Relaxed structures: Fd-3m NdMg2(110) on Fm-3m Cu(111)

2 cells of NdMg2(110) on 20 of Cu(111), with [001] along [2-1-1]; the film is strained by +3.1% and +1.0% in the plane and −1.6% along its normal. The learned potential PET-MAD placed the film on the substrate, for up to three pairs of terminations. DFT then relaxed up to 6 Å on each side of the interface, with the rest of the substrate held and the rest of the film rigid, and the same atoms of each slab alone.

The interface (120 Cu, 32 Mg and 16 Nd atoms), relaxed in r2SCAN+rVV10:
168
Lattice="-7.5718 4.3716 0 -6.3098 -10.929 0 0 0 35.84" pbc="T T F"
Cu -8.833 -8.019 6.543
Cu -6.309 -8.019 6.543
Cu -12.619 -5.834 6.543
Cu -10.095 -5.834 6.543
Cu -7.571 -5.834 6.543
Cu -5.047 -5.834 6.543
Cu -11.357 -3.648 6.543
Cu -8.833 -3.648 6.543
Cu -6.309 -3.648 6.543
Cu -3.785 -3.648 6.543
Cu -10.095 -1.462 6.543
Cu -7.571 -1.462 6.543
Cu -5.047 -1.462 6.543
Cu -2.523 -1.462 6.543
Cu -8.833 0.724 6.543
Cu -6.309 0.724 6.543
Cu -3.785 0.724 6.543
Cu -1.261 0.724 6.543
Cu -7.571 2.909 6.543
Cu -5.047 2.909 6.543
Cu -6.31 -9.477 8.571
Cu -10.096 -7.291 8.571
Cu -7.572 -7.291 8.571
Cu -5.048 -7.291 8.571
Cu -11.358 -5.105 8.571
Cu -8.834 -5.106 8.571
Cu -6.31 -5.106 8.571
Cu -3.786 -5.106 8.571
Cu -10.096 -2.92 8.571
Cu -7.572 -2.92 8.571
Cu -5.048 -2.92 8.571
Cu -2.524 -2.92 8.571
Cu -8.834 -0.734 8.571
Cu -6.31 -0.734 8.571
Cu -3.786 -0.734 8.571
Cu -1.262 -0.734 8.571
Cu -7.572 1.452 8.571
Cu -5.048 1.452 8.571
Cu -2.524 1.452 8.571
Cu -6.31 3.638 8.571
Cu -10.091 -8.741 10.603
Cu -7.567 -8.741 10.603
Cu -13.877 -6.555 10.603
Cu -11.353 -6.555 10.603
Cu -8.829 -6.555 10.603
Cu -6.305 -6.555 10.603
Cu -12.615 -4.369 10.603
Cu -10.091 -4.369 10.603
Cu -7.567 -4.369 10.603
Cu -5.043 -4.369 10.603
Cu -11.353 -2.184 10.603
Cu -8.829 -2.184 10.603
Cu -6.305 -2.184 10.603
Cu -3.781 -2.184 10.603
Cu -10.091 0.002 10.603
Cu -7.567 0.002 10.603
Cu -5.043 0.002 10.603
Cu -2.519 0.002 10.603
Cu -8.829 2.188 10.603
Cu -6.305 2.188 10.603
Cu -7.581 -10.193 12.645
Cu -11.334 -8.018 12.643
Cu -6.315 -8.005 12.621
Cu -12.609 -5.819 12.64
Cu -5.053 -5.816 12.649
Cu -8.818 -3.651 12.643
Cu -11.357 -3.649 12.642
Cu -10.107 -1.453 12.626
Cu -7.579 -1.458 12.641
Cu -5.039 -1.457 12.65
Cu -6.307 0.745 12.643
Cu -7.573 2.93 12.626
Cu -8.829 -8.011 12.661
Cu -10.092 -5.826 12.674
Cu -7.566 -5.824 12.659
Cu -6.3 -3.635 12.676
Cu -3.783 -3.633 12.657
Cu -2.527 -1.457 12.652
Cu -8.836 0.738 12.663
Cu -3.783 0.725 12.674
Cu -6.298 -9.44 14.64
Cu -12.573 -7.306 14.622
Cu -5.064 -7.303 14.648
Cu -10.058 -2.925 14.626
Cu -6.302 -0.726 14.625
Cu -8.837 -9.465 14.729
Cu -10.062 -7.293 14.729
Cu -7.561 -7.284 14.704
Cu -11.364 -5.095 14.733
Cu -8.807 -5.115 14.717
Cu -6.31 -5.093 14.733
Cu -3.798 -5.076 14.679
Cu -7.576 -2.907 14.724
Cu -5.033 -2.904 14.739
Cu -2.524 -2.904 14.742
Cu -8.887 -0.752 14.661
Cu -3.782 -0.738 14.733
Cu -1.282 -0.723 14.668
Cu -7.57 1.526 14.667
Cu -5.046 1.466 14.73
Cu -13.8 -6.549 16.519
Cu -11.329 -2.251 16.544
Cu -7.614 0.026 16.486
Cu -7.488 -8.774 16.735
Cu -11.347 -6.626 16.712
Cu -6.242 -6.61 16.747
Cu -10.029 -4.33 16.681
Cu -6.332 -2.13 16.726
Cu -5.099 -0.007 16.728
Cu -8.788 -6.569 16.833
Cu -5.035 -4.407 16.788
Cu -2.519 -4.354 16.818
Cu -7.553 -4.323 16.824
Cu -1.26 -2.184 16.842
Cu -2.47 0.011 16.769
Cu -3.802 2.15 16.844
Cu -12.573 -4.397 16.948
Cu -8.826 -2.156 16.92
Cu -3.77 -2.181 16.906
Cu -6.318 2.173 16.912
Mg -8.643 -8.379 19.004
Mg -7.084 -5.693 19.006
Mg -5.459 -2.988 18.989
Mg -3.869 -0.219 18.982
Nd -3.527 -5.949 19.113
Nd -10.615 -5.447 19.139
Nd -0.335 -0.406 19.104
Nd -7.415 -0.017 19.093
Mg -2.728 -2.715 20.223
Mg -5.922 -8.162 20.316
Mg -8.191 -3.197 20.282
Mg -5.049 2.254 20.27
Nd -5.314 -4.866 21.946
Nd -5.632 -1.042 21.947
Nd -2.161 0.595 21.944
Nd -8.78 -6.51 21.954
Mg -12.414 -6.24 21.994
Mg -10.832 -3.499 21.997
Mg -9.258 -0.766 21.972
Mg -7.683 1.962 21.969
Mg -5.943 -8.149 23.408
Mg -8.147 -3.224 23.401
Mg -2.791 -2.681 23.384
Mg -4.999 2.228 23.398
Mg -8.622 -8.424 24.919
Mg -7.045 -5.69 24.919
Mg -5.467 -2.959 24.919
Mg -3.89 -0.226 24.919
Nd -3.448 -5.947 24.98
Nd -10.647 -5.431 24.973
Nd -0.293 -0.483 24.98
Nd -7.492 0.033 24.973
Mg -5.95 -8.147 26.441
Mg -8.139 -3.239 26.446
Mg -2.795 -2.683 26.441
Mg -4.984 2.225 26.446
Nd -8.791 -6.507 27.928
Nd -5.3 -4.88 27.926
Nd -5.637 -1.043 27.928
Nd -2.145 0.584 27.926
Mg -12.412 -6.243 28.002
Mg -10.83 -3.512 28.002
Mg -9.258 -0.778 28.002
Mg -7.675 1.952 28.002
Mg -6.087 -8.066 29.43
Mg -8.007 -3.326 29.431
Mg -2.932 -2.602 29.43
Mg -4.851 2.138 29.431

The strained slab of Fd-3m NdMg2(110) alone (32 Mg and 16 Nd atoms), relaxed in r2SCAN+rVV10:
48
Lattice="-7.5718 4.3716 0 -6.3098 -10.929 0 0 0 24" pbc="T T F"
Mg -8.613 -8.427 6.849
Mg -7.036 -5.695 6.849
Mg -5.458 -2.962 6.849
Mg -3.881 -0.23 6.849
Nd -3.485 -5.924 7.004
Nd -10.585 -5.467 7.008
Nd -0.331 -0.459 7.004
Nd -7.43 -0.002 7.008
Mg -5.869 -8.19 8.11
Mg -8.203 -3.199 8.111
Mg -2.714 -2.726 8.11
Mg -5.048 2.265 8.112
Nd -8.764 -6.519 9.716
Nd -5.307 -4.87 9.714
Nd -5.608 -1.054 9.716
Nd -2.152 0.594 9.714
Mg -12.4 -6.241 9.778
Mg -10.822 -3.507 9.777
Mg -9.245 -0.777 9.778
Mg -7.667 1.957 9.778
Mg -5.94 -8.147 11.194
Mg -8.131 -3.24 11.195
Mg -2.785 -2.683 11.194
Mg -4.976 2.225 11.195
Mg -8.611 -8.428 12.707
Mg -7.034 -5.694 12.707
Mg -5.456 -2.963 12.707
Mg -3.879 -0.229 12.707
Nd -3.437 -5.951 12.768
Nd -10.636 -5.435 12.761
Nd -0.282 -0.487 12.768
Nd -7.482 0.03 12.761
Mg -5.939 -8.15 14.229
Mg -8.128 -3.243 14.234
Mg -2.784 -2.686 14.229
Mg -4.973 2.222 14.234
Nd -8.781 -6.511 15.716
Nd -5.289 -4.884 15.714
Nd -5.626 -1.046 15.716
Nd -2.134 0.581 15.714
Mg -12.402 -6.246 15.79
Mg -10.819 -3.516 15.79
Mg -9.247 -0.782 15.79
Mg -7.665 1.948 15.79
Mg -6.076 -8.07 17.218
Mg -7.996 -3.33 17.219
Mg -2.921 -2.605 17.218
Mg -4.841 2.135 17.219

The interface (120 Cu, 32 Mg and 16 Nd atoms), relaxed in r2SCAN+rVV10:
168
Lattice="-7.5718 4.3716 0 -6.3098 -10.929 0 0 0 38.4" pbc="T T F"
Cu -8.833 -8.019 7.583
Cu -6.309 -8.019 7.583
Cu -12.619 -5.834 7.583
Cu -10.095 -5.834 7.583
Cu -7.571 -5.834 7.583
Cu -5.047 -5.834 7.583
Cu -11.357 -3.648 7.583
Cu -8.833 -3.648 7.583
Cu -6.309 -3.648 7.583
Cu -3.785 -3.648 7.583
Cu -10.095 -1.462 7.583
Cu -7.571 -1.462 7.583
Cu -5.047 -1.462 7.583
Cu -2.523 -1.462 7.583
Cu -8.833 0.724 7.583
Cu -6.309 0.724 7.583
Cu -3.785 0.724 7.583
Cu -1.261 0.724 7.583
Cu -7.571 2.909 7.583
Cu -5.047 2.909 7.583
Cu -6.31 -9.477 9.611
Cu -10.096 -7.291 9.611
Cu -7.572 -7.291 9.611
Cu -5.048 -7.291 9.611
Cu -11.358 -5.105 9.611
Cu -8.834 -5.106 9.611
Cu -6.31 -5.106 9.611
Cu -3.786 -5.106 9.611
Cu -10.096 -2.92 9.611
Cu -7.572 -2.92 9.611
Cu -5.048 -2.92 9.611
Cu -2.524 -2.92 9.611
Cu -8.834 -0.734 9.611
Cu -6.31 -0.734 9.611
Cu -3.786 -0.734 9.611
Cu -1.262 -0.734 9.611
Cu -7.572 1.452 9.611
Cu -5.048 1.452 9.611
Cu -2.524 1.452 9.611
Cu -6.31 3.638 9.611
Cu -10.091 -8.741 11.643
Cu -7.567 -8.741 11.643
Cu -13.877 -6.555 11.643
Cu -11.353 -6.555 11.643
Cu -8.829 -6.555 11.643
Cu -6.305 -6.555 11.643
Cu -12.615 -4.369 11.643
Cu -10.091 -4.369 11.643
Cu -7.567 -4.369 11.643
Cu -5.043 -4.369 11.643
Cu -11.353 -2.184 11.643
Cu -8.829 -2.184 11.643
Cu -6.305 -2.184 11.643
Cu -3.781 -2.184 11.643
Cu -10.091 0.002 11.643
Cu -7.567 0.002 11.643
Cu -5.043 0.002 11.643
Cu -2.519 0.002 11.643
Cu -8.829 2.188 11.643
Cu -6.305 2.188 11.643
Cu -7.564 -10.199 13.728
Cu -11.386 -7.994 13.657
Cu -8.829 -8.013 13.684
Cu -6.3 -8.026 13.708
Cu -12.626 -5.821 13.722
Cu -10.104 -5.81 13.66
Cu -7.555 -5.831 13.677
Cu -5.042 -5.825 13.699
Cu -11.35 -3.643 13.69
Cu -8.827 -3.625 13.679
Cu -6.31 -3.638 13.703
Cu -3.781 -3.643 13.699
Cu -7.578 -1.464 13.679
Cu -5.032 -1.463 13.676
Cu -2.505 -1.452 13.707
Cu -10.105 -1.446 13.683
Cu -8.825 0.73 13.689
Cu -6.325 0.733 13.66
Cu -3.78 0.731 13.684
Cu -7.578 2.924 13.721
Cu -10.154 -7.259 15.631
Cu -5.095 1.502 15.633
Cu -8.836 -9.466 15.744
Cu -7.56 -7.284 15.732
Cu -5.007 -7.302 15.727
Cu -8.819 -5.091 15.65
Cu -6.288 -5.089 15.741
Cu -10.074 -2.887 15.72
Cu -5.041 -2.931 15.742
Cu -2.485 -2.934 15.724
Cu -8.841 -0.753 15.718
Cu -6.303 -0.739 15.65
Cu -3.776 -0.732 15.733
Cu -6.314 -9.463 15.833
Cu -12.654 -7.262 15.811
Cu -11.368 -5.1 15.767
Cu -3.784 -5.096 15.782
Cu -7.575 -2.907 15.776
Cu -1.268 -0.721 15.832
Cu -7.571 1.474 15.764
Cu -10.189 -8.682 17.61
Cu -9.007 -6.551 17.61
Cu -5.13 0.155 17.613
Cu -6.177 -6.567 17.708
Cu -10.04 -4.335 17.676
Cu -3.704 -2.292 17.708
Cu -7.566 -0.06 17.67
Cu -7.567 -4.439 17.77
Cu -11.251 -2.208 17.825
Cu -6.245 -2.154 17.771
Cu -10.016 -0.073 17.822
Cu -7.64 -8.692 17.877
Cu -11.434 -6.53 17.924
Cu -5.01 -4.39 17.949
Cu -12.583 -4.344 17.91
Cu -2.598 0.04 17.881
Cu -8.831 2.144 17.902
Cu -6.366 2.243 17.933
Cu -6.368 -10.894 17.986
Cu -8.761 -2.223 18.006
Mg -7.715 -6.46 19.595
Mg -4.581 -1.025 19.593
Mg -6.369 -9.13 20.237
Mg -4.804 -6.324 20.201
Mg -3.259 -3.638 20.201
Mg -1.606 -0.881 20.237
Nd -10.47 -4.901 20.342
Nd -7.324 0.554 20.342
Nd -3.64 2.088 20.336
Nd -6.857 -3.337 20.363
Mg -9.703 -1.709 21.79
Mg -6.518 3.736 21.774
Mg -7.366 -6.731 22.175
Mg -4.196 -1.24 22.175
Nd -4.921 -4.486 23.331
Mg -10.169 -6.934 23.395
Mg -8.58 -4.17 23.399
Nd -12.164 -3.923 23.387
Mg -7.016 -1.458 23.404
Nd -1.758 0.978 23.365
Mg -5.415 1.298 23.39
Nd -9.021 1.523 23.388
Mg -7.468 -6.651 24.93
Mg -9.676 -1.731 24.931
Mg -4.312 -1.186 24.93
Mg -6.521 3.733 24.931
Mg -6.379 -9.086 26.44
Mg -4.814 -6.377 26.44
Mg -3.224 -3.621 26.44
Mg -1.659 -0.913 26.44
Nd -10.359 -4.983 26.474
Nd -7.204 0.482 26.474
Nd -6.772 -3.411 26.607
Nd -3.617 2.054 26.607
Mg -9.752 -1.69 27.934
Mg -6.597 3.774 27.934
Mg -7.49 -6.64 28.073
Mg -4.335 -1.175 28.073
Nd -5.053 -4.404 29.311
Nd -1.898 1.061 29.311
Nd -12.223 -3.913 29.437
Nd -9.068 1.551 29.437
Mg -10.263 -6.872 29.474
Mg -8.685 -4.126 29.474
Mg -7.108 -1.408 29.474
Mg -5.53 1.339 29.474
Mg -9.954 -1.576 30.876
Mg -6.799 3.889 30.876

The strained slab of Fd-3m NdMg2(110) alone (32 Mg and 16 Nd atoms), relaxed in r2SCAN+rVV10:
48
Lattice="-7.5718 4.3716 0 -6.3098 -10.929 0 0 0 25.6" pbc="T T F"
Mg -7.596 -6.586 6.917
Mg -4.437 -1.124 6.916
Mg -6.35 -9.124 8.29
Mg -4.775 -6.395 8.29
Mg -3.194 -3.66 8.291
Mg -1.619 -0.932 8.29
Nd -6.764 -3.423 8.406
Nd -3.61 2.042 8.406
Nd -10.293 -5.029 8.559
Nd -7.137 0.436 8.555
Mg -9.65 -1.756 9.706
Mg -6.495 3.708 9.707
Mg -7.477 -6.654 9.847
Mg -4.322 -1.19 9.846
Nd -4.989 -4.447 11.224
Nd -1.834 1.017 11.224
Nd -12.195 -3.93 11.288
Nd -9.042 1.536 11.29
Mg -10.159 -6.962 11.355
Mg -8.552 -4.177 11.355
Mg -7.004 -1.496 11.355
Mg -5.397 1.287 11.355
Mg -7.462 -6.662 12.795
Mg -9.67 -1.743 12.796
Mg -4.307 -1.198 12.795
Mg -6.515 3.722 12.796
Mg -6.373 -9.097 14.304
Mg -4.808 -6.389 14.304
Nd -10.353 -4.994 14.339
Mg -3.218 -3.632 14.304
Mg -1.653 -0.924 14.304
Nd -7.198 0.471 14.339
Nd -6.767 -3.422 14.472
Nd -3.612 2.043 14.472
Mg -9.746 -1.702 15.798
Mg -6.591 3.763 15.798
Mg -7.484 -6.651 15.937
Mg -4.329 -1.187 15.937
Nd -5.047 -4.415 17.176
Nd -1.892 1.049 17.176
Mg -10.258 -6.883 17.339
Mg -8.679 -4.137 17.339
Nd -12.217 -3.925 17.302
Mg -7.103 -1.419 17.339
Mg -5.524 1.328 17.339
Nd -9.062 1.54 17.302
Mg -9.948 -1.587 18.741
Mg -6.793 3.877 18.741

The interface (120 Cu, 32 Mg and 16 Nd atoms), relaxed in r2SCAN+rVV10:
168
Lattice="-7.5718 4.3716 0 -6.3098 -10.929 0 0 0 35.84" pbc="T T F"
Cu -8.833 -8.019 6.917
Cu -6.309 -8.019 6.917
Cu -12.619 -5.834 6.917
Cu -10.095 -5.834 6.917
Cu -7.571 -5.834 6.917
Cu -5.047 -5.834 6.917
Cu -11.357 -3.648 6.917
Cu -8.833 -3.648 6.917
Cu -6.309 -3.648 6.917
Cu -3.785 -3.648 6.917
Cu -10.095 -1.462 6.917
Cu -7.571 -1.462 6.917
Cu -5.047 -1.462 6.917
Cu -2.523 -1.462 6.917
Cu -8.833 0.724 6.917
Cu -6.309 0.724 6.917
Cu -3.785 0.724 6.917
Cu -1.261 0.724 6.917
Cu -7.571 2.909 6.917
Cu -5.047 2.909 6.917
Cu -6.31 -9.477 8.945
Cu -10.096 -7.291 8.945
Cu -7.572 -7.291 8.945
Cu -5.048 -7.291 8.945
Cu -11.358 -5.105 8.945
Cu -8.834 -5.106 8.945
Cu -6.31 -5.106 8.945
Cu -3.786 -5.106 8.945
Cu -10.096 -2.92 8.945
Cu -7.572 -2.92 8.945
Cu -5.048 -2.92 8.945
Cu -2.524 -2.92 8.945
Cu -8.834 -0.734 8.945
Cu -6.31 -0.734 8.945
Cu -3.786 -0.734 8.945
Cu -1.262 -0.734 8.945
Cu -7.572 1.452 8.945
Cu -5.048 1.452 8.945
Cu -2.524 1.452 8.945
Cu -6.31 3.638 8.945
Cu -10.091 -8.741 10.977
Cu -7.567 -8.741 10.977
Cu -13.877 -6.555 10.977
Cu -11.353 -6.555 10.977
Cu -8.829 -6.555 10.977
Cu -6.305 -6.555 10.977
Cu -12.615 -4.369 10.977
Cu -10.091 -4.369 10.977
Cu -7.567 -4.369 10.977
Cu -5.043 -4.369 10.977
Cu -11.353 -2.184 10.977
Cu -8.829 -2.184 10.977
Cu -6.305 -2.184 10.977
Cu -3.781 -2.184 10.977
Cu -10.091 0.002 10.977
Cu -7.567 0.002 10.977
Cu -5.043 0.002 10.977
Cu -2.519 0.002 10.977
Cu -8.829 2.188 10.977
Cu -6.305 2.188 10.977
Cu -7.584 -10.18 13.012
Cu -8.84 -8.011 13.026
Cu -6.308 -8.002 12.999
Cu -12.609 -5.821 13.028
Cu -10.088 -5.826 13.042
Cu -7.58 -5.817 13.009
Cu -5.045 -5.827 13.002
Cu -11.326 -3.65 13.016
Cu -8.822 -3.643 13.042
Cu -6.314 -3.635 13.012
Cu -3.795 -3.643 13.005
Cu -10.081 -1.464 13.028
Cu -7.562 -1.455 13.041
Cu -5.061 -1.448 13.031
Cu -2.547 -1.444 12.992
Cu -8.821 0.723 13.025
Cu -3.793 0.747 13.046
Cu -7.573 2.911 13.027
Cu -5.052 2.917 13.032
Cu -6.308 0.732 13.065
Cu -6.318 -9.427 15.016
Cu -7.575 -7.264 15.029
Cu -4.983 -7.317 14.993
Cu -6.309 -5.096 15.022
Cu -3.774 -5.12 15.026
Cu -2.533 -2.894 14.981
Cu -1.328 -0.714 14.985
Cu -8.85 -9.437 15.124
Cu -12.637 -7.272 15.07
Cu -10.102 -7.292 15.073
Cu -11.327 -5.096 15.105
Cu -8.823 -5.088 15.12
Cu -10.055 -2.933 15.111
Cu -7.538 -2.926 15.093
Cu -5.072 -2.921 15.059
Cu -8.814 -0.744 15.09
Cu -6.336 -0.733 15.141
Cu -3.836 -0.699 15.071
Cu -7.582 1.456 15.122
Cu -5.065 1.5 15.128
Cu -6.151 -6.607 16.927
Cu -0.177 0.056 16.934
Cu -2.532 -4.288 16.99
Cu -3.806 -2.245 17.015
Cu -11.322 -6.56 17.101
Cu -8.858 -6.572 17.098
Cu -12.623 -4.441 17.144
Cu -5.009 -4.435 17.078
Cu -8.722 -2.267 17.127
Cu -11.294 -2.223 17.135
Cu -1.336 -2.109 17.064
Cu -5.178 0.099 17.144
Cu -2.597 0.051 17.144
Cu -7.556 -8.662 17.154
Cu -7.488 -4.421 17.192
Cu -6.407 2.253 17.229
Cu -10.124 -8.721 17.344
Cu -10.067 -4.393 17.343
Cu -6.255 -2.204 17.302
Cu -7.647 0.034 17.306
Mg -12.932 -6.63 19.008
Mg -7.242 -6.387 19.007
Mg -9.852 -1.163 19.029
Mg -4.005 -0.953 19.044
Mg -10.087 -6.52 19.683
Mg -8.523 -3.762 19.713
Mg -5.337 1.655 19.731
Mg -6.928 -1.056 19.781
Nd -8.132 -9.513 19.886
Nd -5.019 -4.003 19.9
Nd -12.045 -3.518 19.876
Nd -8.831 1.893 19.893
Mg -12.721 -6.839 21.681
Mg -7.456 -6.21 21.681
Mg -9.554 -1.371 21.696
Mg -4.313 -0.747 21.704
Nd -9.946 -8.405 22.964
Nd -10.232 -4.644 22.961
Nd -6.798 -2.964 22.981
Nd -7.07 0.84 22.985
Mg -6.303 -8.71 23.058
Mg -4.727 -5.973 23.066
Mg -3.146 -3.247 23.05
Mg -1.567 -0.519 23.065
Mg -12.77 -6.8 24.572
Mg -7.407 -6.252 24.573
Mg -9.615 -1.336 24.572
Mg -4.252 -0.788 24.573
Mg -10.088 -6.527 26.042
Mg -8.511 -3.794 26.041
Mg -6.934 -1.063 26.042
Mg -5.356 1.671 26.041
Nd -8.13 -9.483 26.193
Nd -4.975 -4.019 26.193
Nd -12.054 -3.571 26.186
Nd -8.899 1.894 26.186
Mg -12.704 -6.839 27.676
Mg -7.462 -6.222 27.668
Mg -9.55 -1.374 27.676
Mg -4.307 -0.758 27.668
Nd -9.834 -8.5 28.851
Nd -10.337 -4.566 28.859
Nd -6.679 -3.035 28.851
Nd -7.183 0.899 28.859
Mg -6.303 -8.718 28.992
Mg -4.721 -5.987 28.99
Mg -3.148 -3.253 28.992
Mg -1.566 -0.522 28.99

The strained slab of Fd-3m NdMg2(110) alone (32 Mg and 16 Nd atoms), relaxed in r2SCAN+rVV10:
48
Lattice="-7.5718 4.3716 0 -6.3098 -10.929 0 0 0 24" pbc="T T F"
Mg -12.992 -6.68 6.843
Mg -7.172 -6.403 6.844
Mg -9.837 -1.214 6.843
Mg -4.017 -0.939 6.843
Mg -10.081 -6.54 8.193
Mg -8.504 -3.808 8.193
Mg -6.926 -1.076 8.193
Mg -5.349 1.656 8.193
Nd -8.058 -9.533 8.459
Nd -4.903 -4.068 8.46
Nd -12.105 -3.55 8.461
Nd -8.951 1.916 8.461
Mg -12.743 -6.825 9.794
Mg -7.419 -6.256 9.794
Mg -9.588 -1.36 9.794
Mg -4.264 -0.791 9.794
Nd -9.944 -8.438 11.224
Nd -10.215 -4.641 11.226
Nd -6.789 -2.974 11.224
Nd -7.061 0.823 11.226
Mg -6.296 -8.726 11.365
Mg -4.717 -5.993 11.365
Mg -3.14 -3.262 11.365
Mg -1.562 -0.528 11.365
Mg -12.76 -6.813 12.792
Mg -7.397 -6.265 12.793
Mg -9.605 -1.349 12.792
Mg -4.242 -0.801 12.793
Mg -10.079 -6.541 14.263
Mg -8.501 -3.807 14.262
Mg -6.924 -1.076 14.263
Mg -5.346 1.657 14.262
Nd -8.12 -9.496 14.414
Nd -4.965 -4.032 14.414
Nd -12.045 -3.584 14.407
Nd -8.89 1.881 14.407
Mg -12.695 -6.852 15.897
Mg -7.453 -6.236 15.889
Mg -9.54 -1.387 15.897
Mg -4.298 -0.771 15.889
Nd -9.825 -8.513 17.071
Nd -10.328 -4.579 17.08
Nd -6.67 -3.049 17.071
Nd -7.173 0.885 17.08
Mg -6.294 -8.731 17.213
Mg -4.712 -6 17.211
Mg -3.139 -3.267 17.213
Mg -1.557 -0.536 17.211
